Relaxed structures: P4/nmm CuMnAs(001) on R-3m CdCN2(01-12)

4 cells of CuMnAs(001) on 3 of CdCN2(01-12), with [110] along [01-1-1]; the film is strained by −0.8% and −1.3% in the plane and +1.1% along its normal. The learned potential PET-MAD placed the film on the substrate, for up to three pairs of terminations. DFT then relaxed up to 6 Å on each side of the interface, with the rest of the substrate held and the rest of the film rigid, and the same atoms of each slab alone.

The interface (16 As, 21 C, 21 Cd, 16 Cu, 16 Mn and 42 N atoms), relaxed in r2SCAN+rVV10:
132
Lattice="0 5.2726 0 -10.5986 0 0 0 0 44.8" pbc="T T F"
N -8.829 1.879 7.105
N -5.296 1.879 7.105
N -1.763 1.879 7.105
C -8.829 0.704 7.417
C -5.296 0.704 7.417
C -1.764 0.704 7.417
Cd -10.595 3.27 7.504
Cd -7.062 3.27 7.504
Cd -3.53 3.27 7.504
N -8.83 4.783 7.754
N -5.297 4.783 7.754
N -1.764 4.783 7.754
N -7.067 3.132 9.856
N -3.534 3.132 9.856
N -0.001 3.132 9.856
Cd -8.833 4.621 10.193
Cd -5.3 4.621 10.193
Cd -1.768 4.621 10.193
C -7.066 1.978 10.264
C -3.533 1.978 10.264
C 0 1.978 10.264
N -7.065 0.822 10.671
N -3.532 0.822 10.671
N 0.001 0.822 10.671
N -8.832 4.309 12.554
N -5.299 4.309 12.554
N -1.766 4.309 12.554
Cd -7.066 0.538 13.029
Cd -3.533 0.538 13.029
Cd 0 0.538 13.029
C -8.832 3.175 13.029
C -5.299 3.175 13.029
C -1.766 3.175 13.029
N -8.832 2.04 13.505
N -5.299 2.04 13.505
N -1.766 2.04 13.505
N -7.066 0.22 15.375
N -3.533 0.22 15.375
N 0 0.22 15.375
Cd -8.832 1.722 15.851
Cd -5.299 1.722 15.851
Cd -1.766 1.722 15.851
C -7.066 4.358 15.851
C -3.533 4.358 15.851
C 0 4.358 15.851
N -7.066 3.224 16.326
N -3.533 3.224 16.326
N 0 3.224 16.326
N -8.832 1.403 18.196
N -5.299 1.403 18.196
N -1.766 1.403 18.196
C -8.832 0.269 18.672
C -5.299 0.269 18.672
C -1.766 0.269 18.672
Cd -7.066 2.905 18.672
Cd -3.533 2.905 18.672
Cd 0 2.905 18.672
N -8.832 4.407 19.148
N -5.299 4.407 19.148
N -1.766 4.407 19.148
N -7.07 2.571 21.011
N -3.529 2.572 21.011
N 0 2.582 20.997
C -7.051 1.458 21.53
C -3.548 1.459 21.529
C 0 1.458 21.499
Cd -8.845 4.128 21.454
Cd -5.299 4.098 21.456
Cd -1.753 4.128 21.454
N -7.035 0.34 22.046
N -3.564 0.34 22.045
N 0 0.34 22.006
N -5.299 3.629 23.736
N -8.847 3.716 23.723
N -1.752 3.717 23.724
C -8.854 2.577 24.171
C -1.745 2.578 24.171
C -5.299 2.575 24.34
Cd -7.088 5.138 24.376
Cd -3.511 5.138 24.376
Cd 0 5.139 24.486
N -8.845 1.462 24.688
N -1.754 1.462 24.687
N -5.299 1.526 25.013
Cu -6.589 1.443 26.71
Cu -4.012 1.444 26.71
Cu -9.242 1.484 26.666
Cu -1.359 1.484 26.665
Cu -9.293 4.154 26.815
Cu -1.308 4.154 26.815
Cu -6.648 4.108 26.861
Cu -3.954 4.108 26.861
As -0.002 2.744 28.317
As -7.944 0.209 28.375
As -2.658 0.209 28.375
As -5.301 2.786 28.394
Mn -5.301 0.162 28.847
Mn -0.002 0.167 28.791
Mn -7.959 2.797 28.791
Mn -2.643 2.797 28.791
Mn -0.002 2.781 30.827
Mn -7.946 0.161 30.865
Mn -2.657 0.161 30.865
Mn -5.301 2.793 30.871
As -0.002 0.148 31.299
As -5.301 0.154 31.332
As -7.959 2.795 31.308
As -2.644 2.795 31.308
Cu -9.276 1.472 33.012
Cu -6.626 1.472 33.012
Cu -3.976 1.472 33.012
Cu -1.327 1.472 33.012
Cu -9.276 4.108 33.012
Cu -6.626 4.108 33.012
Cu -3.976 4.108 33.012
Cu -1.327 4.108 33.012
As -7.951 0.154 34.686
As -2.651 0.154 34.686
As -5.301 2.79 34.686
As -0.002 2.79 34.686
Mn -5.301 0.154 35.166
Mn -0.002 0.154 35.166
Mn -7.951 2.79 35.166
Mn -2.651 2.79 35.166
Mn -7.951 0.154 37.198
Mn -2.651 0.154 37.198
Mn -5.301 2.79 37.198
Mn -0.002 2.79 37.198
As -5.301 0.154 37.678
As -0.002 0.154 37.678
As -7.951 2.79 37.678
As -2.651 2.79 37.678

The strained slab of P4/nmm CuMnAs(001) alone (16 As, 16 Cu and 16 Mn atoms), relaxed in r2SCAN+rVV10:
48
Lattice="0 5.2726 0 -10.5986 0 0 0 0 25.6" pbc="T T F"
Cu -9.276 1.447 7.388
Cu -6.626 1.447 7.388
Cu -3.976 1.447 7.388
Cu -1.327 1.447 7.388
Cu -9.276 4.083 7.388
Cu -6.626 4.083 7.388
Cu -3.976 4.083 7.388
Cu -1.327 4.083 7.388
As -7.951 0.129 8.963
As -2.651 0.129 8.963
As -5.301 2.765 8.963
As -0.002 2.765 8.963
Mn -5.301 0.129 9.408
Mn -0.002 0.129 9.408
Mn -7.951 2.765 9.408
Mn -2.652 2.765 9.408
Mn -7.951 0.129 11.471
Mn -2.652 0.129 11.471
Mn -5.301 2.765 11.471
Mn -0.002 2.765 11.471
As -5.301 0.129 11.926
As -0.002 0.129 11.926
As -7.951 2.765 11.926
As -2.652 2.765 11.926
Cu -9.276 1.447 13.637
Cu -6.626 1.447 13.637
Cu -3.976 1.447 13.637
Cu -1.327 1.447 13.637
Cu -9.276 4.083 13.637
Cu -6.626 4.083 13.637
Cu -3.976 4.083 13.637
Cu -1.327 4.083 13.637
As -7.951 0.129 15.311
As -2.652 0.129 15.311
As -5.301 2.765 15.311
As -0.002 2.765 15.311
Mn -5.301 0.129 15.791
Mn -0.002 0.129 15.791
Mn -7.951 2.765 15.791
Mn -2.652 2.765 15.791
Mn -7.951 0.129 17.823
Mn -2.652 0.129 17.823
Mn -5.301 2.765 17.823
Mn -0.002 2.765 17.823
As -5.301 0.129 18.303
As -0.002 0.129 18.303
As -7.951 2.765 18.303
As -2.652 2.765 18.303

The interface (16 As, 21 C, 21 Cd, 16 Cu, 16 Mn and 42 N atoms), relaxed in r2SCAN+rVV10:
132
Lattice="0 5.2726 0 -10.5986 0 0 0 0 44.8" pbc="T T F"
N -8.829 1.879 6.998
N -5.296 1.879 6.998
N -1.763 1.879 6.998
C -8.829 0.704 7.31
C -5.296 0.704 7.31
C -1.764 0.704 7.31
Cd -10.595 3.27 7.397
Cd -7.062 3.27 7.397
Cd -3.53 3.27 7.397
N -8.83 4.783 7.647
N -5.297 4.783 7.647
N -1.764 4.783 7.647
N -7.067 3.132 9.749
N -3.534 3.132 9.749
N -0.001 3.132 9.749
Cd -8.833 4.621 10.086
Cd -5.3 4.621 10.086
Cd -1.768 4.621 10.086
C -7.066 1.978 10.157
C -3.533 1.978 10.157
C 0 1.978 10.157
N -7.065 0.822 10.564
N -3.532 0.822 10.564
N 0.001 0.822 10.564
N -8.832 4.309 12.447
N -5.299 4.309 12.447
N -1.766 4.309 12.447
Cd -7.066 0.538 12.922
Cd -3.533 0.538 12.922
Cd 0 0.538 12.922
C -8.832 3.175 12.922
C -5.299 3.175 12.922
C -1.766 3.175 12.922
N -8.832 2.04 13.398
N -5.299 2.04 13.398
N -1.766 2.04 13.398
N -7.066 0.22 15.268
N -3.533 0.22 15.268
N 0 0.22 15.268
Cd -8.832 1.722 15.744
Cd -5.299 1.722 15.744
Cd -1.766 1.722 15.744
C -7.066 4.358 15.744
C -3.533 4.358 15.744
C 0 4.358 15.744
N -7.066 3.224 16.22
N -3.533 3.224 16.22
N 0 3.224 16.22
N -8.832 1.403 18.089
N -5.299 1.403 18.089
N -1.766 1.403 18.089
C -8.832 0.269 18.565
C -5.299 0.269 18.565
C -1.766 0.269 18.565
Cd -7.066 2.905 18.565
Cd -3.533 2.905 18.565
Cd 0 2.905 18.565
N -8.832 4.407 19.041
N -5.299 4.407 19.041
N -1.766 4.407 19.041
N -7.105 2.572 20.878
N -3.494 2.572 20.878
N 0 2.736 20.947
C -7.039 1.425 21.302
C -3.559 1.425 21.302
Cd -5.299 3.991 21.335
Cd -8.863 4.2 21.404
Cd -1.736 4.2 21.404
C 0 1.64 21.518
N -6.989 0.283 21.759
N -3.609 0.283 21.759
N 0 0.551 22.075
N -5.299 2.305 23.506
N -8.802 4.152 23.718
N -1.798 4.152 23.717
Cd -7.003 0.478 24.095
Cd -3.597 0.479 24.095
C -5.299 3.345 24.109
C -8.526 3.088 24.267
C -2.073 3.088 24.267
Cd -0.001 0.157 24.511
N -5.3 4.451 24.717
N -8.268 2.06 24.872
N -2.33 2.06 24.872
As -5.299 1.889 26.946
As 0 1.954 26.886
Mn -5.299 4.499 26.923
Mn -7.954 2.073 27.019
Mn -2.644 2.073 27.019
As -8.027 4.7 26.975
As -2.57 4.7 26.975
Mn 0 4.623 27.366
Mn -5.299 2.038 29.386
Mn 0.001 1.999 29.377
Mn -7.956 4.675 29.419
Mn -2.641 4.675 29.419
As -7.945 2.041 29.803
As -2.653 2.041 29.803
As -5.299 4.672 29.794
As 0 4.654 29.898
Cu -9.252 0.737 31.53
Cu -6.611 0.72 31.514
Cu -3.986 0.72 31.514
Cu -1.346 0.737 31.53
Cu -9.248 3.343 31.531
Cu -1.349 3.343 31.531
Cu -6.61 3.364 31.516
Cu -3.987 3.364 31.516
As -5.299 2.041 33.208
As 0 2.041 33.208
As -7.949 4.678 33.208
As -2.649 4.678 33.208
Mn -7.949 2.041 33.688
Mn -2.649 2.041 33.688
Mn -5.299 4.678 33.688
Mn 0 4.678 33.688
Mn -5.299 2.041 35.721
Mn 0 2.041 35.721
Mn -7.949 4.678 35.721
Mn -2.649 4.678 35.721
As -7.949 2.041 36.2
As -2.649 2.041 36.2
As -5.299 4.678 36.2
As 0 4.678 36.2
Cu -9.273 0.723 37.875
Cu -6.624 0.723 37.875
Cu -3.974 0.723 37.875
Cu -1.324 0.723 37.875
Cu -9.273 3.359 37.875
Cu -6.624 3.359 37.875
Cu -3.974 3.359 37.875
Cu -1.324 3.359 37.875

The strained slab of P4/nmm CuMnAs(001) alone (16 As, 16 Cu and 16 Mn atoms), relaxed in r2SCAN+rVV10:
48
Lattice="0 5.2726 0 -10.5986 0 0 0 0 25.6" pbc="T T F"
As -10.596 2.072 7.278
As -5.297 2.072 7.278
As -7.946 4.708 7.278
As -2.647 4.708 7.278
Mn -7.946 2.072 7.703
Mn -2.647 2.072 7.703
Mn -10.596 4.708 7.703
Mn -5.297 4.708 7.703
Mn -10.597 2.073 9.774
Mn -5.298 2.073 9.774
Mn -7.948 4.709 9.774
Mn -2.648 4.709 9.774
As -7.948 2.073 10.288
As -2.649 2.073 10.288
As -5.298 4.709 10.288
As 0.001 4.709 10.288
Cu -9.273 0.755 11.954
Cu -6.623 0.755 11.954
Cu -3.974 0.755 11.954
Cu -1.324 0.755 11.954
Cu -9.273 3.391 11.954
Cu -6.623 3.392 11.954
Cu -3.974 3.391 11.954
Cu -1.324 3.392 11.954
As -5.299 2.074 13.637
As 0 2.074 13.637
As -7.949 4.71 13.637
As -2.649 4.71 13.637
Mn -7.949 2.074 14.117
Mn -2.649 2.074 14.117
Mn -5.299 4.71 14.117
Mn 0 4.71 14.117
Mn -5.299 2.074 16.149
Mn 0 2.074 16.149
Mn -7.949 4.71 16.149
Mn -2.649 4.71 16.149
As -7.949 2.074 16.629
As -2.649 2.074 16.629
As -5.299 4.71 16.629
As 0 4.71 16.629
Cu -9.274 0.755 18.303
Cu -6.624 0.755 18.303
Cu -3.974 0.755 18.303
Cu -1.324 0.755 18.303
Cu -9.274 3.392 18.303
Cu -6.624 3.392 18.303
Cu -3.974 3.392 18.303
Cu -1.324 3.392 18.303
